Relaxed crystal structures

ScRh2Si (Cmcm), relaxed in r2SCAN:
{"group": "Cmcm", "cell": {"a": 3.082, "b": 10.729, "c": 7.208}, "sites": [["Sc", "4c", 0, 0.0294, 0.25], ["Rh", "8f", 0, 0.3628, 0.044], ["Si", "4c", 0, 0.7562, 0.25]]}

ScRh2Tl (Fm-3m), relaxed in r2SCAN:
{"group": "Fm-3m", "cell": {"a": 6.45}, "sites": [["Sc", "4a", 0, 0, 0], ["Rh", "8c", 0.25, 0.25, 0.25], ["Tl", "4b", 0.5, 0.5, 0.5]]}

ScRh2Cd (Fm-3m), relaxed in r2SCAN:
{"group": "Fm-3m", "cell": {"a": 6.387}, "sites": [["Sc", "4a", 0, 0, 0], ["Rh", "8c", 0.25, 0.25, 0.25], ["Cd", "4b", 0.5, 0.5, 0.5]]}

ZrRhSi2 (Pnma), relaxed in r2SCAN:
{"group": "Pnma", "cell": {"a": 6.332, "b": 4.05, "c": 9.515}, "sites": [["Zr", "4c", 0.2449, 0.25, 0.3143], ["Rh", "4c", 0.0843, 0.25, 0.599], ["Si", "4c", 0.2324, 0.25, 0.0242], ["Si", "4c", 0.4534, 0.25, 0.6571]]}

ZrRh2Cd (Fm-3m), relaxed in r2SCAN:
{"group": "Fm-3m", "cell": {"a": 6.434}, "sites": [["Zr", "4a", 0, 0, 0], ["Rh", "8c", 0.25, 0.25, 0.25], ["Cd", "4b", 0.5, 0.5, 0.5]]}
